Relaxed structures from a DFT study of C at the Σ3 (110) twist grain boundary in bcc Mo

They can include metastable forms and reference structures, such as a clean host or a free molecule. Learned potentials proposed many of the starting structures, and made any amorphous part.

A bicrystal and its third vector (CMo156), relaxed in r2SCAN:
157
Lattice="7.7178 5.4573 0.004 -7.7178 5.4573 -0.0019 -1.2828 -1.0242 29.1672" pbc="T T T"
Mo -3.863 4.096 0.008
Mo 3.853 4.096 0.013
Mo -3.863 6.824 0.011
Mo 3.853 6.826 0.013
Mo -1.283 2.269 0.069
Mo 1.272 3.147 0.082
Mo -1.283 4.996 0.072
Mo 6.433 4.997 0.075
Mo -6.445 5.875 0.078
Mo 1.272 5.874 0.08
Mo -1.284 7.726 0.072
Mo 1.271 8.603 0.082
Mo -0.009 1.345 2.285
Mo 2.566 2.259 2.274
Mo -2.582 3.166 2.271
Mo -0.008 4.074 2.285
Mo -5.153 4.988 2.272
Mo 2.567 4.988 2.276
Mo -2.581 5.894 2.271
Mo 5.137 5.894 2.273
Mo -0.008 6.801 2.287
Mo 2.566 7.716 2.274
Mo -2.58 8.623 2.273
Mo -0.007 9.531 2.285
Mo -1.299 2.258 4.497
Mo 1.277 3.163 4.501
Mo -3.87 4.076 4.491
Mo 3.847 4.076 4.495
Mo -1.3 4.987 4.498
Mo 6.418 4.988 4.502
Mo -6.442 5.891 4.499
Mo 1.275 5.892 4.5
Mo -3.87 6.804 4.495
Mo 3.849 6.803 4.498
Mo -1.301 7.716 4.499
Mo 1.276 8.619 4.502
Mo -0.015 1.346 6.732
Mo 2.56 2.257 6.73
Mo -2.59 3.163 6.729
Mo -0.015 4.075 6.731
Mo -5.156 4.984 6.727
Mo 2.562 4.985 6.731
Mo -2.591 5.894 6.728
Mo 5.127 5.891 6.73
Mo -0.014 6.802 6.732
Mo 2.562 7.714 6.73
Mo -2.589 8.622 6.729
Mo -0.015 9.53 6.73
Mo -1.307 2.258 8.951
Mo 1.272 3.165 8.956
Mo -3.873 4.075 8.959
Mo 3.839 4.072 8.966
Mo -1.306 4.986 8.959
Mo 6.411 4.983 8.961
Mo -6.448 5.888 8.954
Mo 1.272 5.894 8.958
Mo -3.873 6.804 8.963
Mo 3.845 6.805 8.965
Mo -1.309 7.709 8.956
Mo 1.271 8.616 8.959
Mo -0.022 1.352 11.168
Mo 2.547 2.256 11.176
Mo -2.593 3.165 11.193
Mo -0.033 4.091 11.158
Mo -5.151 4.975 11.179
Mo 2.559 4.989 11.194
Mo -2.598 5.899 11.198
Mo 5.127 5.891 11.186
Mo -0.018 6.804 11.181
Mo 2.56 7.712 11.189
Mo -2.598 8.613 11.194
Mo -0.03 9.514 11.155
Mo -6.526 5.745 13.303
Mo -1.296 2.27 13.391
Mo 1.244 3.179 13.352
Mo -1.293 5.011 13.398
Mo 6.415 4.972 13.396
Mo 1.275 5.889 13.401
Mo -1.283 7.728 13.399
Mo 1.275 8.561 13.399
Mo -3.872 4.074 13.465
Mo 3.869 4.124 13.465
Mo -3.902 6.847 13.487
Mo 3.862 6.802 13.471
C 1.939 1.688 14.592
Mo 0.063 1.387 15.698
Mo 0.007 4.12 15.722
Mo 0.016 6.8 15.717
Mo 0.031 9.526 15.718
Mo -2.557 2.262 15.781
Mo -5.116 3.104 15.788
Mo 2.633 3.177 15.834
Mo -2.537 4.961 15.788
Mo 5.171 5 15.786
Mo 2.6 5.891 15.785
Mo -2.544 7.718 15.789
Mo -5.034 5.745 15.879
Mo -1.244 0.435 17.984
Mo 1.329 2.248 18.01
Mo -1.244 3.147 17.988
Mo -3.813 4.05 18.027
Mo 3.908 4.088 18.028
Mo -6.409 4.969 18.002
Mo 1.316 4.981 17.993
Mo -1.251 5.884 18
Mo -3.82 6.804 18.016
Mo 3.893 6.798 18.006
Mo 1.314 7.705 17.999
Mo -1.248 8.615 17.99
Mo 0.028 1.339 20.22
Mo -2.533 2.245 20.224
Mo -5.114 3.153 20.222
Mo 2.604 3.159 20.229
Mo 0.033 4.064 20.218
Mo -2.535 4.976 20.223
Mo 5.182 4.979 20.223
Mo -5.112 5.882 20.227
Mo 2.602 5.888 20.228
Mo 0.028 6.798 20.219
Mo -2.535 7.709 20.228
Mo 0.027 9.525 20.222
Mo -1.255 0.429 22.462
Mo -3.829 1.341 22.453
Mo 1.311 2.245 22.458
Mo -1.256 3.158 22.46
Mo -3.829 4.067 22.456
Mo 3.888 4.07 22.459
Mo -6.408 4.972 22.455
Mo 1.311 4.975 22.457
Mo -1.256 5.883 22.463
Mo -3.829 6.798 22.456
Mo 1.31 7.702 22.459
Mo -1.257 8.613 22.46
Mo 0.023 1.339 24.684
Mo -2.548 2.243 24.681
Mo -5.123 3.157 24.669
Mo 2.594 3.158 24.673
Mo -7.694 4.067 24.68
Mo 0.022 4.066 24.685
Mo -2.548 4.973 24.681
Mo 5.17 4.972 24.683
Mo -5.124 5.887 24.671
Mo 2.594 5.886 24.674
Mo 0.022 6.795 24.682
Mo -2.548 7.7 24.682
Mo -1.269 0.404 26.941
Mo -3.849 1.352 26.873
Mo 1.311 2.236 26.887
Mo -1.27 3.135 26.941
Mo -3.85 4.082 26.874
Mo 3.869 4.082 26.878
Mo -6.407 4.966 26.883
Mo 1.311 4.967 26.885
Mo -1.27 5.862 26.944
Mo -3.85 6.81 26.875
Mo 1.311 7.696 26.888
Mo -1.27 8.591 26.942
